Relaxed structures from a DFT study of PH3 adsorbed on Si-terminated NiSi2(111)

They can include metastable forms and reference structures, such as a clean host or a free molecule. Learned potentials proposed many of the starting structures, and made any amorphous part.

A slab (H3Ni36PSi72), relaxed in rev-vdW-DF2 with the first 54 atoms held:
112
Lattice="11.5344 0 0 -5.7672 9.9891 0 0 0 27.5" pbc="T T F"
Si 0 2.22 6
Si 3.845 2.22 6
Si 7.69 2.22 6
Si -1.922 5.55 6
Si 1.922 5.55 6
Si 5.767 5.55 6
Si -3.845 8.879 6
Si 0 8.879 6
Si 3.845 8.879 6
Ni 1.922 1.11 6.785
Ni 5.767 1.11 6.785
Ni 9.612 1.11 6.785
Ni 0 4.44 6.785
Ni 3.845 4.44 6.785
Ni 7.69 4.44 6.785
Ni -1.922 7.769 6.785
Ni 1.922 7.769 6.785
Ni 5.767 7.769 6.785
Si 0 0 7.57
Si 3.845 0 7.57
Si 7.69 0 7.57
Si -1.922 3.33 7.57
Si 1.922 3.33 7.57
Si 5.767 3.33 7.57
Si -3.845 6.659 7.57
Si 0 6.659 7.57
Si 3.845 6.659 7.57
Si 1.922 1.11 9.139
Si 5.767 1.11 9.139
Si 9.612 1.11 9.139
Si 0 4.44 9.139
Si 3.845 4.44 9.139
Si 7.69 4.44 9.139
Si -1.922 7.769 9.139
Si 1.922 7.769 9.139
Si 5.767 7.769 9.139
Ni 0 0 9.924
Ni 3.845 0 9.924
Ni 7.69 0 9.924
Ni -1.922 3.33 9.924
Ni 1.922 3.33 9.924
Ni 5.767 3.33 9.924
Ni -3.845 6.659 9.924
Ni 0 6.659 9.924
Ni 3.845 6.659 9.924
Si 0 2.22 10.709
Si 3.845 2.22 10.709
Si 7.69 2.22 10.709
Si -1.922 5.55 10.709
Si 1.922 5.55 10.709
Si 5.767 5.55 10.709
Si -3.845 8.879 10.709
Si 0 8.879 10.709
Si 3.845 8.879 10.709
Si -1.889 3.311 12.274
Si 1.958 3.31 12.272
Si 5.799 3.31 12.272
Si -3.812 6.642 12.272
Si 0.034 6.641 12.272
Si 3.877 6.64 12.27
Si -5.733 9.968 12.272
Si -1.889 9.97 12.274
Si 1.955 9.969 12.272
Ni 0.039 2.196 13.06
Ni 3.881 2.201 13.066
Ni 7.723 2.197 13.063
Ni -1.887 5.532 13.062
Ni 1.96 5.53 13.066
Ni 5.799 5.531 13.063
Ni -3.811 8.857 13.067
Ni 0.038 8.857 13.066
Ni 3.88 8.855 13.065
Si 1.967 1.084 13.85
Si 9.651 1.085 13.836
Si 0.039 4.417 13.838
Si 7.725 4.419 13.834
Si 5.8 1.084 13.852
Si 3.882 4.418 13.853
Si 1.96 7.747 13.853
Si 5.805 7.747 13.853
Si -1.884 7.754 13.851
Si 0.09 2.167 15.436
Si 3.901 2.195 15.449
Si 7.713 2.17 15.44
Si 1.971 5.515 15.443
Si 5.824 5.516 15.441
Si -1.868 5.556 15.439
Si -3.795 8.843 15.45
Si 3.899 8.853 15.442
Si 0.06 8.845 15.45
Ni 9.669 1.081 16.137
Ni 0.051 4.404 16.14
Ni 7.746 4.408 16.134
Ni 1.989 1.072 16.165
Ni 5.815 1.074 16.168
Ni 3.898 4.41 16.163
Ni -1.867 7.748 16.167
Ni 1.979 7.736 16.163
Ni 5.819 7.737 16.163
Si -1.867 3.297 16.773
Si 1.969 3.302 16.902
Si 5.827 3.306 16.904
Si -3.793 6.62 16.904
Si 0.054 6.618 16.905
Si 3.898 6.628 16.863
Si -5.72 9.961 16.902
Si -1.867 9.958 16.879
Si 1.986 9.961 16.904
P 9.545 3.294 19.104
H 8.4 2.653 19.648
H -2.039 4.565 19.739
H -0.934 2.656 19.814

A slab (H3Ni36PSi72), relaxed in rev-vdW-DF2 with the first 54 atoms held:
112
Lattice="11.5344 0 0 -5.7672 9.9891 0 0 0 27.5" pbc="T T F"
Si 0 2.22 6
Si 3.845 2.22 6
Si 7.69 2.22 6
Si -1.922 5.55 6
Si 1.922 5.55 6
Si 5.767 5.55 6
Si -3.845 8.879 6
Si 0 8.879 6
Si 3.845 8.879 6
Ni 1.922 1.11 6.785
Ni 5.767 1.11 6.785
Ni 9.612 1.11 6.785
Ni 0 4.44 6.785
Ni 3.845 4.44 6.785
Ni 7.69 4.44 6.785
Ni -1.922 7.769 6.785
Ni 1.922 7.769 6.785
Ni 5.767 7.769 6.785
Si 0 0 7.57
Si 3.845 0 7.57
Si 7.69 0 7.57
Si -1.922 3.33 7.57
Si 1.922 3.33 7.57
Si 5.767 3.33 7.57
Si -3.845 6.659 7.57
Si 0 6.659 7.57
Si 3.845 6.659 7.57
Si 1.922 1.11 9.139
Si 5.767 1.11 9.139
Si 9.612 1.11 9.139
Si 0 4.44 9.139
Si 3.845 4.44 9.139
Si 7.69 4.44 9.139
Si -1.922 7.769 9.139
Si 1.922 7.769 9.139
Si 5.767 7.769 9.139
Ni 0 0 9.924
Ni 3.845 0 9.924
Ni 7.69 0 9.924
Ni -1.922 3.33 9.924
Ni 1.922 3.33 9.924
Ni 5.767 3.33 9.924
Ni -3.845 6.659 9.924
Ni 0 6.659 9.924
Ni 3.845 6.659 9.924
Si 0 2.22 10.709
Si 3.845 2.22 10.709
Si 7.69 2.22 10.709
Si -1.922 5.55 10.709
Si 1.922 5.55 10.709
Si 5.767 5.55 10.709
Si -3.845 8.879 10.709
Si 0 8.879 10.709
Si 3.845 8.879 10.709
Si -1.896 3.314 12.272
Si 1.955 3.315 12.264
Si 5.805 3.313 12.272
Si -3.812 6.635 12.272
Si 0.023 6.635 12.277
Si 3.889 6.634 12.278
Si -5.739 9.968 12.264
Si -1.886 9.968 12.264
Si 1.955 9.981 12.277
Ni 0.037 2.199 13.049
Ni 3.876 2.199 13.047
Ni -3.811 8.863 13.047
Ni 7.725 2.221 13.098
Ni -1.906 5.518 13.098
Ni 1.958 5.533 13.054
Ni 5.824 5.517 13.098
Ni 0.038 8.857 13.053
Ni 3.877 8.857 13.054
Si 1.96 1.088 13.833
Si 5.802 1.086 13.836
Si 9.651 1.086 13.838
Si 0.04 4.418 13.838
Si 3.88 4.418 13.837
Si -1.884 7.751 13.836
Si 5.804 7.75 13.837
Si 1.959 7.748 13.85
Si 7.73 4.416 13.97
Si 0.07 2.179 15.405
Si 3.883 2.182 15.404
Si 1.976 5.529 15.435
Si 0.066 8.841 15.434
Si 3.889 8.843 15.435
Si -3.792 8.865 15.404
Si 7.742 2.206 15.488
Si -1.884 5.511 15.488
Si 5.84 5.507 15.488
Ni 1.978 1.078 16.147
Ni 5.817 1.068 16.127
Ni 9.67 1.07 16.129
Ni 0.064 4.409 16.129
Ni 3.89 4.41 16.129
Ni -1.861 7.747 16.127
Ni 5.815 7.745 16.129
Ni 1.978 7.737 16.156
Ni 7.747 4.407 16.399
Si -1.746 3.228 16.913
Si 5.7 3.227 16.919
Si 1.976 3.299 16.866
Si 0.062 6.633 16.912
Si 3.891 6.633 16.906
Si -3.789 6.769 16.919
Si 1.976 9.948 16.912
Si -5.714 9.958 16.866
Si -1.869 9.958 16.859
P 7.741 4.41 18.625
H 7.74 3.153 19.304
H -2.705 5.04 19.304
H 6.65 5.04 19.298

A slab (H3Ni36PSi72), relaxed in rev-vdW-DF2 with the first 54 atoms held:
112
Lattice="11.5344 0 0 -5.7672 9.9891 0 0 0 27.5" pbc="T T F"
Si 0 2.22 6
Si 3.845 2.22 6
Si 7.69 2.22 6
Si -1.922 5.55 6
Si 1.922 5.55 6
Si 5.767 5.55 6
Si -3.845 8.879 6
Si 0 8.879 6
Si 3.845 8.879 6
Ni 1.922 1.11 6.785
Ni 5.767 1.11 6.785
Ni 9.612 1.11 6.785
Ni 0 4.44 6.785
Ni 3.845 4.44 6.785
Ni 7.69 4.44 6.785
Ni -1.922 7.769 6.785
Ni 1.922 7.769 6.785
Ni 5.767 7.769 6.785
Si 0 0 7.57
Si 3.845 0 7.57
Si 7.69 0 7.57
Si -1.922 3.33 7.57
Si 1.922 3.33 7.57
Si 5.767 3.33 7.57
Si -3.845 6.659 7.57
Si 0 6.659 7.57
Si 3.845 6.659 7.57
Si 1.922 1.11 9.139
Si 5.767 1.11 9.139
Si 9.612 1.11 9.139
Si 0 4.44 9.139
Si 3.845 4.44 9.139
Si 7.69 4.44 9.139
Si -1.922 7.769 9.139
Si 1.922 7.769 9.139
Si 5.767 7.769 9.139
Ni 0 0 9.924
Ni 3.845 0 9.924
Ni 7.69 0 9.924
Ni -1.922 3.33 9.924
Ni 1.922 3.33 9.924
Ni 5.767 3.33 9.924
Ni -3.845 6.659 9.924
Ni 0 6.659 9.924
Ni 3.845 6.659 9.924
Si 0 2.22 10.709
Si 3.845 2.22 10.709
Si 7.69 2.22 10.709
Si -1.922 5.55 10.709
Si 1.922 5.55 10.709
Si 5.767 5.55 10.709
Si -3.845 8.879 10.709
Si 0 8.879 10.709
Si 3.845 8.879 10.709
Si -1.888 3.308 12.272
Si 1.956 3.31 12.274
Si 5.801 3.309 12.272
Si -3.811 6.64 12.274
Si 0.036 6.639 12.272
Si 3.877 6.64 12.272
Si -5.735 9.971 12.272
Si -1.888 9.971 12.272
Si 1.954 9.969 12.27
Ni 0.034 2.198 13.067
Ni 3.884 2.198 13.065
Ni 7.725 2.195 13.064
Ni -1.883 5.526 13.06
Ni 1.959 5.531 13.066
Ni 5.801 5.527 13.063
Ni -3.809 8.862 13.061
Ni 0.037 8.859 13.066
Ni 3.877 8.86 13.063
Si 0.045 4.414 13.85
Si 7.729 4.414 13.835
Si -1.883 7.746 13.838
Si 5.803 7.749 13.834
Si 1.962 1.094 13.851
Si 5.805 1.087 13.853
Si 9.65 1.087 13.853
Si 3.878 4.414 13.852
Si 1.96 7.747 13.853
Si 0.05 2.184 15.45
Si 7.744 2.193 15.442
Si -1.832 5.497 15.436
Si 1.98 5.524 15.449
Si 5.793 5.5 15.44
Si 0.049 8.844 15.443
Si 3.903 8.846 15.441
Si -3.79 8.887 15.438
Si 3.906 2.186 15.45
Ni 7.748 4.41 16.136
Ni -1.871 7.733 16.14
Ni 5.825 7.738 16.134
Ni 1.979 1.09 16.167
Ni 5.824 1.076 16.163
Ni 9.665 1.077 16.163
Ni 0.068 4.402 16.165
Ni 3.894 4.404 16.168
Ni 1.976 7.74 16.163
Si -3.789 6.627 16.773
Si -1.874 3.301 16.902
Si 1.979 3.299 16.879
Si 5.832 3.301 16.904
Si 0.047 6.632 16.902
Si 3.906 6.636 16.904
Si -5.714 9.949 16.904
Si -1.868 9.947 16.905
Si 1.977 9.958 16.863
P 7.618 6.588 19.104
H 6.471 5.932 19.626
H -2.864 5.934 19.803
H -3.97 7.843 19.77

A slab (H3Ni36PSi72), relaxed in rev-vdW-DF2 with the first 54 atoms held:
112
Lattice="11.5344 0 0 -5.7672 9.9891 0 0 0 27.5" pbc="T T F"
Si 0 2.22 6
Si 3.845 2.22 6
Si 7.69 2.22 6
Si -1.922 5.55 6
Si 1.922 5.55 6
Si 5.767 5.55 6
Si -3.845 8.879 6
Si 0 8.879 6
Si 3.845 8.879 6
Ni 1.922 1.11 6.785
Ni 5.767 1.11 6.785
Ni 9.612 1.11 6.785
Ni 0 4.44 6.785
Ni 3.845 4.44 6.785
Ni 7.69 4.44 6.785
Ni -1.922 7.769 6.785
Ni 1.922 7.769 6.785
Ni 5.767 7.769 6.785
Si 0 0 7.57
Si 3.845 0 7.57
Si 7.69 0 7.57
Si -1.922 3.33 7.57
Si 1.922 3.33 7.57
Si 5.767 3.33 7.57
Si -3.845 6.659 7.57
Si 0 6.659 7.57
Si 3.845 6.659 7.57
Si 1.922 1.11 9.139
Si 5.767 1.11 9.139
Si 9.612 1.11 9.139
Si 0 4.44 9.139
Si 3.845 4.44 9.139
Si 7.69 4.44 9.139
Si -1.922 7.769 9.139
Si 1.922 7.769 9.139
Si 5.767 7.769 9.139
Ni 0 0 9.924
Ni 3.845 0 9.924
Ni 7.69 0 9.924
Ni -1.922 3.33 9.924
Ni 1.922 3.33 9.924
Ni 5.767 3.33 9.924
Ni -3.845 6.659 9.924
Ni 0 6.659 9.924
Ni 3.845 6.659 9.924
Si 0 2.22 10.709
Si 3.845 2.22 10.709
Si 7.69 2.22 10.709
Si -1.922 5.55 10.709
Si 1.922 5.55 10.709
Si 5.767 5.55 10.709
Si -3.845 8.879 10.709
Si 0 8.879 10.709
Si 3.845 8.879 10.709
Si -1.889 3.31 12.274
Si 1.958 3.311 12.272
Si 5.798 3.31 12.272
Si -3.812 6.641 12.272
Si 0.034 6.641 12.272
Si 3.878 6.642 12.27
Si -5.732 9.969 12.272
Si -1.889 9.97 12.274
Si 1.955 9.969 12.272
Ni 0.04 2.197 13.06
Ni 3.881 2.201 13.067
Ni 7.722 2.197 13.061
Ni -1.886 5.531 13.064
Ni 1.962 5.532 13.064
Ni 5.799 5.531 13.063
Ni -3.811 8.857 13.066
Ni 0.038 8.857 13.065
Ni 3.881 8.858 13.066
Si 1.967 1.084 13.849
Si 9.651 1.088 13.839
Si 0.042 4.418 13.835
Si 7.725 4.419 13.834
Si 5.8 1.084 13.851
Si 3.883 4.418 13.853
Si 1.961 7.748 13.853
Si 5.805 7.748 13.853
Si -1.884 7.753 13.852
Si 0.091 2.167 15.435
Si 3.901 2.194 15.45
Si 7.709 2.168 15.438
Si 1.974 5.516 15.441
Si 5.825 5.516 15.441
Si -1.867 5.551 15.441
Si -3.794 8.842 15.449
Si 3.899 8.855 15.444
Si 0.059 8.843 15.45
Ni 9.668 1.085 16.142
Ni 0.056 4.404 16.135
Ni 7.744 4.405 16.133
Ni 1.989 1.07 16.165
Ni 5.812 1.071 16.167
Ni 3.9 4.41 16.163
Ni -1.867 7.743 16.168
Ni 1.98 7.737 16.163
Ni 5.819 7.738 16.163
Si -1.867 3.297 16.773
Si 1.971 3.302 16.902
Si 5.828 3.303 16.905
Si -3.795 6.618 16.904
Si 0.057 6.617 16.904
Si 3.899 6.628 16.863
Si -5.72 9.962 16.902
Si -1.868 9.955 16.879
Si 1.985 9.964 16.905
P -1.891 3.491 19.099
H -1.894 4.833 19.566
H -0.796 2.936 19.818
H 8.532 2.938 19.793

A slab (H3Ni36PSi72), relaxed in rev-vdW-DF2 with the first 54 atoms held:
112
Lattice="11.5344 0 0 -5.7672 9.9891 0 0 0 27.5" pbc="T T F"
Si 0 2.22 6
Si 3.845 2.22 6
Si 7.69 2.22 6
Si -1.922 5.55 6
Si 1.922 5.55 6
Si 5.767 5.55 6
Si -3.845 8.879 6
Si 0 8.879 6
Si 3.845 8.879 6
Ni 1.922 1.11 6.785
Ni 5.767 1.11 6.785
Ni 9.612 1.11 6.785
Ni 0 4.44 6.785
Ni 3.845 4.44 6.785
Ni 7.69 4.44 6.785
Ni -1.922 7.769 6.785
Ni 1.922 7.769 6.785
Ni 5.767 7.769 6.785
Si 0 0 7.57
Si 3.845 0 7.57
Si 7.69 0 7.57
Si -1.922 3.33 7.57
Si 1.922 3.33 7.57
Si 5.767 3.33 7.57
Si -3.845 6.659 7.57
Si 0 6.659 7.57
Si 3.845 6.659 7.57
Si 1.922 1.11 9.139
Si 5.767 1.11 9.139
Si 9.612 1.11 9.139
Si 0 4.44 9.139
Si 3.845 4.44 9.139
Si 7.69 4.44 9.139
Si -1.922 7.769 9.139
Si 1.922 7.769 9.139
Si 5.767 7.769 9.139
Ni 0 0 9.924
Ni 3.845 0 9.924
Ni 7.69 0 9.924
Ni -1.922 3.33 9.924
Ni 1.922 3.33 9.924
Ni 5.767 3.33 9.924
Ni -3.845 6.659 9.924
Ni 0 6.659 9.924
Ni 3.845 6.659 9.924
Si 0 2.22 10.709
Si 3.845 2.22 10.709
Si 7.69 2.22 10.709
Si -1.922 5.55 10.709
Si 1.922 5.55 10.709
Si 5.767 5.55 10.709
Si -3.845 8.879 10.709
Si 0 8.879 10.709
Si 3.845 8.879 10.709
Si -1.889 3.311 12.272
Si 1.957 3.31 12.27
Si 5.8 3.31 12.27
Si -3.81 6.639 12.272
Si 0.033 6.64 12.272
Si 3.878 6.64 12.273
Si -5.733 9.97 12.273
Si -1.889 9.971 12.27
Si 1.956 9.97 12.273
Ni 0.038 2.199 13.061
Ni 3.881 2.199 13.067
Ni 7.723 2.199 13.061
Ni -1.886 5.528 13.067
Ni 1.96 5.527 13.061
Ni 5.803 5.526 13.06
Ni -3.807 8.86 13.06
Ni 0.035 8.86 13.061
Ni 3.881 8.858 13.067
Si 9.65 1.09 13.844
Si 1.959 7.746 13.844
Si 5.808 7.746 13.843
Si 1.96 1.087 13.856
Si 5.806 1.087 13.856
Si 0.04 4.416 13.853
Si 3.883 4.418 13.856
Si 7.727 4.416 13.854
Si -1.884 7.749 13.854
Si 0.055 2.188 15.442
Si 3.898 2.189 15.448
Si 7.742 2.188 15.442
Si -1.868 5.518 15.449
Si 1.978 5.517 15.442
Si 5.821 5.516 15.442
Si -3.789 8.849 15.442
Si 0.053 8.85 15.442
Si 3.9 8.848 15.453
Ni 9.666 1.085 16.14
Ni 1.971 7.735 16.14
Ni 5.828 7.734 16.138
Ni 1.976 1.078 16.162
Ni 5.82 1.079 16.161
Ni 0.055 4.408 16.158
Ni 3.899 4.409 16.162
Ni 7.744 4.407 16.159
Ni -1.867 7.738 16.159
Si -1.868 3.296 16.885
Si 1.976 3.299 16.883
Si 5.822 3.299 16.885
Si -3.793 6.629 16.885
Si 0.056 6.629 16.885
Si 3.899 6.638 16.896
Si -5.722 9.952 16.896
Si -1.869 9.957 16.885
Si 1.983 9.954 16.896
P 3.898 8.846 19.526
H 9.667 0.066 20.291
H 2.848 8.243 20.289
H 4.943 8.239 20.292
